Relaxed structures: Ti3Nb3Ge4

Biaxial strain was applied to Ti3Nb3Ge4 in the (001) plane. Positive strain is tensile. Indices refer to the conventional cell of the ordered crystal (Amm2). On the tetragonal axes of the simpler crystal in which Ti and Nb aren't told apart, (001) is of the type {110}. The atoms and the rest of the lattice relaxed, so that the only stress is the imposed one.

Ti3Nb3Ge4 (Amm2), relaxed in PBEsol (VASP):
{"group": "Amm2", "cell": {"a": 3.46, "b": 9.57, "c": 9.625}, "sites": [["Ge", "2b", 0.5, 0, 0.5455], ["Ge", "2b", 0.5, 0, 0.8052], ["Ge", "4e", 0.5, 0.133, 0.1694], ["Nb", "2a", 0, 0, 0.3427], ["Nb", "4e", 0.5, 0.2493, 0.4217], ["Ti", "2a", 0, 0, 0.0029], ["Ti", "4d", 0, 0.1699, 0.6727]]}

Ti3Nb3Ge4 (Amm2), relaxed in BEEF-vdW (VASP):
{"group": "Amm2", "cell": {"a": 3.503, "b": 9.677, "c": 9.734}, "sites": [["Ge", "2b", 0.5, 0, 0.5454], ["Ge", "2b", 0.5, 0, 0.8053], ["Ge", "4e", 0.5, 0.1331, 0.1693], ["Nb", "2a", 0, 0, 0.3425], ["Nb", "4e", 0.5, 0.2493, 0.4217], ["Ti", "2a", 0, 0, 0.0031], ["Ti", "4d", 0, 0.1698, 0.6727]]}

Ti3Nb3Ge4 (Amm2), -2% biaxial strain in the (001) plane, relaxed in r2SCAN (VASP):
{"group": "Amm2", "cell": {"a": 3.438, "b": 9.419, "c": 9.808}, "sites": [["Ge", "2b", 0.5, 0, 0.5464], ["Ge", "2b", 0.5, 0, 0.8038], ["Ge", "4e", 0.5, 0.1326, 0.1694], ["Nb", "2a", 0, 0, 0.3441], ["Nb", "4e", 0.5, 0.2494, 0.4217], ["Ti", "2a", 0, 0, 0.0017], ["Ti", "4d", 0, 0.1692, 0.6728]]}

Ti3Nb3Ge4 (Amm2), -2% biaxial strain in the (001) plane, relaxed in PBEsol (VASP):
{"group": "Amm2", "cell": {"a": 3.391, "b": 9.379, "c": 9.763}, "sites": [["Ge", "2b", 0.5, 0, 0.5462], ["Ge", "2b", 0.5, 0, 0.8044], ["Ge", "4e", 0.5, 0.1331, 0.1691], ["Nb", "2a", 0, 0, 0.3437], ["Nb", "4e", 0.5, 0.2493, 0.4216], ["Ti", "2a", 0, 0, 0.0019], ["Ti", "4d", 0, 0.169, 0.673]]}

Ti3Nb3Ge4 (Amm2), -2% biaxial strain in the (001) plane, relaxed in BEEF-vdW (VASP):
{"group": "Amm2", "cell": {"a": 3.433, "b": 9.484, "c": 9.871}, "sites": [["Ge", "2b", 0.5, 0, 0.5461], ["Ge", "2b", 0.5, 0, 0.8045], ["Ge", "4e", 0.5, 0.1332, 0.1691], ["Nb", "2a", 0, 0, 0.3436], ["Nb", "4e", 0.5, 0.2494, 0.4216], ["Ti", "2a", 0, 0, 0.0021], ["Ti", "4d", 0, 0.1689, 0.673]]}

Ti3Nb3Ge4 (Amm2), -1% biaxial strain in the (001) plane, relaxed in r2SCAN (VASP):
{"group": "Amm2", "cell": {"a": 3.473, "b": 9.515, "c": 9.737}, "sites": [["Ge", "2b", 0.5, 0, 0.5461], ["Ge", "2b", 0.5, 0, 0.8042], ["Ge", "4e", 0.5, 0.1326, 0.1695], ["Nb", "2a", 0, 0, 0.3436], ["Nb", "4e", 0.5, 0.2493, 0.4217], ["Ti", "2a", 0, 0, 0.0022], ["Ti", "4d", 0, 0.1696, 0.6726]]}

Ti3Nb3Ge4 (Amm2), -1% biaxial strain in the (001) plane, relaxed in PBEsol (VASP):
{"group": "Amm2", "cell": {"a": 3.426, "b": 9.474, "c": 9.693}, "sites": [["Ge", "2b", 0.5, 0, 0.5458], ["Ge", "2b", 0.5, 0, 0.8048], ["Ge", "4e", 0.5, 0.1331, 0.1693], ["Nb", "2a", 0, 0, 0.3432], ["Nb", "4e", 0.5, 0.2493, 0.4216], ["Ti", "2a", 0, 0, 0.0024], ["Ti", "4d", 0, 0.1694, 0.6729]]}

Ti3Nb3Ge4 (Amm2), -1% biaxial strain in the (001) plane, relaxed in BEEF-vdW (VASP):
{"group": "Amm2", "cell": {"a": 3.469, "b": 9.58, "c": 9.801}, "sites": [["Ge", "2b", 0.5, 0, 0.5458], ["Ge", "2b", 0.5, 0, 0.8049], ["Ge", "4e", 0.5, 0.1332, 0.1692], ["Nb", "2a", 0, 0, 0.343], ["Nb", "4e", 0.5, 0.2493, 0.4216], ["Ti", "2a", 0, 0, 0.0026], ["Ti", "4d", 0, 0.1693, 0.6728]]}

Ti3Nb3Ge4 (Amm2), +1% biaxial strain in the (001) plane, relaxed in r2SCAN (VASP):
{"group": "Amm2", "cell": {"a": 3.544, "b": 9.707, "c": 9.6}, "sites": [["Ge", "2b", 0.5, 0, 0.5453], ["Ge", "2b", 0.5, 0, 0.8051], ["Ge", "4e", 0.5, 0.1324, 0.1695], ["Nb", "2a", 0, 0, 0.3427], ["Nb", "4e", 0.5, 0.2492, 0.4218], ["Ti", "2a", 0, 0, 0.0032], ["Ti", "4d", 0, 0.1707, 0.6724]]}

Ti3Nb3Ge4 (Amm2), +1% biaxial strain in the (001) plane, relaxed in PBEsol (VASP):
{"group": "Amm2", "cell": {"a": 3.495, "b": 9.666, "c": 9.559}, "sites": [["Ge", "2b", 0.5, 0, 0.5451], ["Ge", "2b", 0.5, 0, 0.8057], ["Ge", "4e", 0.5, 0.1329, 0.1695], ["Nb", "2a", 0, 0, 0.3422], ["Nb", "4e", 0.5, 0.2492, 0.4217], ["Ti", "2a", 0, 0, 0.0034], ["Ti", "4d", 0, 0.1704, 0.6726]]}

Ti3Nb3Ge4 (Amm2), +1% biaxial strain in the (001) plane, relaxed in BEEF-vdW (VASP):
{"group": "Amm2", "cell": {"a": 3.539, "b": 9.774, "c": 9.668}, "sites": [["Ge", "2b", 0.5, 0, 0.545], ["Ge", "2b", 0.5, 0, 0.8058], ["Ge", "4e", 0.5, 0.133, 0.1694], ["Nb", "2a", 0, 0, 0.3421], ["Nb", "4e", 0.5, 0.2492, 0.4217], ["Ti", "2a", 0, 0, 0.0036], ["Ti", "4d", 0, 0.1703, 0.6725]]}

Ti3Nb3Ge4 (Amm2), +2% biaxial strain in the (001) plane, relaxed in r2SCAN (VASP):
{"group": "Amm2", "cell": {"a": 3.579, "b": 9.803, "c": 9.536}, "sites": [["Ge", "2b", 0.5, 0, 0.5449], ["Ge", "2b", 0.5, 0, 0.8057], ["Ge", "4e", 0.5, 0.1322, 0.1696], ["Nb", "2a", 0, 0, 0.3423], ["Nb", "4e", 0.5, 0.2491, 0.4218], ["Ti", "2a", 0, 0, 0.0036], ["Ti", "4d", 0, 0.1714, 0.6723]]}

Ti3Nb3Ge4 (Amm2), +2% biaxial strain in the (001) plane, relaxed in PBEsol (VASP):
{"group": "Amm2", "cell": {"a": 3.529, "b": 9.762, "c": 9.495}, "sites": [["Ge", "2b", 0.5, 0, 0.5446], ["Ge", "2b", 0.5, 0, 0.8062], ["Ge", "4e", 0.5, 0.1327, 0.1695], ["Nb", "2a", 0, 0, 0.3418], ["Nb", "4e", 0.5, 0.2492, 0.4217], ["Ti", "2a", 0, 0, 0.0038], ["Ti", "4d", 0, 0.171, 0.6724]]}

Ti3Nb3Ge4 (Amm2), +2% biaxial strain in the (001) plane, relaxed in BEEF-vdW (VASP):
{"group": "Amm2", "cell": {"a": 3.574, "b": 9.871, "c": 9.604}, "sites": [["Ge", "2b", 0.5, 0, 0.5446], ["Ge", "2b", 0.5, 0, 0.8063], ["Ge", "4e", 0.5, 0.1328, 0.1694], ["Nb", "2a", 0, 0, 0.3417], ["Nb", "4e", 0.5, 0.2492, 0.4217], ["Ti", "2a", 0, 0, 0.004], ["Ti", "4d", 0, 0.1709, 0.6724]]}

Ti3Nb3Ge4 (Amm2), +2% biaxial strain in the (001) plane, other dimensions held, relaxed in r2SCAN (VASP):
{"group": "Amm2", "cell": {"a": 3.579, "b": 9.803, "c": 9.668}, "sites": [["Ge", "2b", 0.5, 0, 0.5447], ["Ge", "2b", 0.5, 0, 0.8054], ["Ge", "4e", 0.5, 0.1326, 0.1697], ["Nb", "2a", 0, 0, 0.3424], ["Nb", "4e", 0.5, 0.2492, 0.4218], ["Ti", "2a", 0, 0, 0.0036], ["Ti", "4d", 0, 0.1706, 0.6722]]}

Ti3Nb3Ge4 (Amm2), +2% biaxial strain in the (001) plane, other dimensions held, relaxed in PBEsol (VASP):
{"group": "Amm2", "cell": {"a": 3.529, "b": 9.762, "c": 9.625}, "sites": [["Ge", "2b", 0.5, 0, 0.5444], ["Ge", "2b", 0.5, 0, 0.806], ["Ge", "4e", 0.5, 0.1331, 0.1697], ["Nb", "2a", 0, 0, 0.3419], ["Nb", "4e", 0.5, 0.2492, 0.4217], ["Ti", "2a", 0, 0, 0.0038], ["Ti", "4d", 0, 0.1703, 0.6724]]}

Ti3Nb3Ge4 (Amm2), +2% biaxial strain in the (001) plane, other dimensions held, relaxed in BEEF-vdW (VASP):
{"group": "Amm2", "cell": {"a": 3.574, "b": 9.871, "c": 9.734}, "sites": [["Ge", "2b", 0.5, 0, 0.5444], ["Ge", "2b", 0.5, 0, 0.8061], ["Ge", "4e", 0.5, 0.1333, 0.1696], ["Nb", "2a", 0, 0, 0.3418], ["Nb", "4e", 0.5, 0.2492, 0.4217], ["Ti", "2a", 0, 0, 0.004], ["Ti", "4d", 0, 0.1702, 0.6724]]}
